Relaxed surfaces of CoNiSn3 (P3m1)

Miller indices refer to the conventional cell with roughly a = 4.4 Å, c = 5.3 Å. A slab's termination, or an adsorbate's site, needn't be the most stable one. Unless it was free, the lattice is the bulk crystal's, which may come from another functional.

A (0001) slab (2 Co, 2 Ni and 6 Sn atoms), relaxed in RPBE with the first 6 atoms held:
10
Lattice="4.5476 0 0 -2.2738 3.9384 0 0 0 23.3699" pbc="T T F"
Sn 0 2.626 5.684
Ni 2.274 1.313 7.064
Sn 0 0 7.578
Co 0 2.626 8.576
Sn 2.274 1.313 9.605
Sn 0 2.626 11.265
Ni 2.274 1.313 12.344
Sn 0 0 13.482
Co 0 2.626 13.741
Sn 2.274 1.313 15.252

A (0001) slab (2 Co, 2 Ni and 6 Sn atoms), relaxed in RPBE with the first 6 atoms held:
10
Lattice="4.5476 0 0 -2.2738 3.9384 0 0 0 23.3699" pbc="T T F"
Sn 2.274 1.313 5.65
Co 0 2.626 7.131
Sn 0 0 7.407
Ni 2.274 1.313 8.596
Sn 0 2.626 9.605
Sn 2.274 1.313 11.265
Co 0 2.626 12.294
Sn 0 0 13.292
Ni 2.274 1.313 13.806
Sn 0 2.626 15.186

A (0001) slab with H added as an adsorbate (6 Co, 1 H, 6 Ni and 18 Sn atoms), relaxed in RPBE with the first 18 atoms held:
31
Lattice="0 7.8767 0 -6.8215 3.9384 0 0 0 23.3699" pbc="T T F"
Sn -4.548 2.626 5.684
Sn 0 2.626 5.684
Sn -2.274 6.564 5.684
Ni -2.274 1.313 7.064
Ni -4.548 5.251 7.064
Ni 0 5.251 7.064
Sn 0 0 7.578
Sn -2.274 3.938 7.578
Sn -4.548 7.877 7.578
Co -4.548 2.626 8.576
Co 0 2.626 8.576
Co -2.274 6.564 8.576
Sn -2.274 1.313 9.605
Sn -4.548 5.251 9.605
Sn 0 5.251 9.605
Sn -4.548 2.626 11.265
Sn 0 2.626 11.265
Sn -2.274 6.564 11.265
Ni -4.549 5.212 12.36
Ni -6.785 9.209 12.359
Ni -2.313 9.21 12.359
Sn -2.272 3.939 13.44
Sn -4.551 7.875 13.442
Sn -0.006 7.875 13.44
Co -0.004 2.621 13.743
Co -2.279 6.561 13.743
Co -4.552 10.501 13.828
Sn -0.036 5.232 15.253
Sn -4.552 5.295 15.252
Sn -2.241 9.167 15.252
H -4.532 2.653 15.352

A (0001) slab with H added as an adsorbate (6 Co, 1 H, 6 Ni and 18 Sn atoms), relaxed in RPBE with the first 18 atoms held:
31
Lattice="0 7.8767 0 -6.8215 3.9384 0 0 0 23.3699" pbc="T T F"
Sn -2.274 1.313 5.65
Sn -4.548 5.251 5.65
Sn 0 5.251 5.65
Co -4.548 2.626 7.131
Co 0 2.626 7.131
Co -2.274 6.564 7.131
Sn 0 0 7.407
Sn -2.274 3.938 7.407
Sn -4.548 7.877 7.407
Ni -2.274 1.313 8.596
Ni -4.548 5.251 8.596
Ni 0 5.251 8.596
Sn -4.548 2.626 9.605
Sn 0 2.626 9.605
Sn -2.274 6.564 9.605
Sn -2.274 1.313 11.265
Sn -4.548 5.251 11.265
Sn 0 5.251 11.265
Co -0.021 2.614 12.318
Co -2.276 6.59 12.318
Co -4.526 10.487 12.319
Sn 0 0.001 13.231
Sn -2.273 3.936 13.231
Sn -4.547 7.877 13.233
Ni -4.546 5.25 13.821
Ni -6.82 9.19 13.821
Ni -2.273 1.312 13.884
Sn -4.601 2.659 15.182
Sn -2.271 6.5 15.179
Sn -6.772 6.592 15.182
H -2.279 1.316 15.403
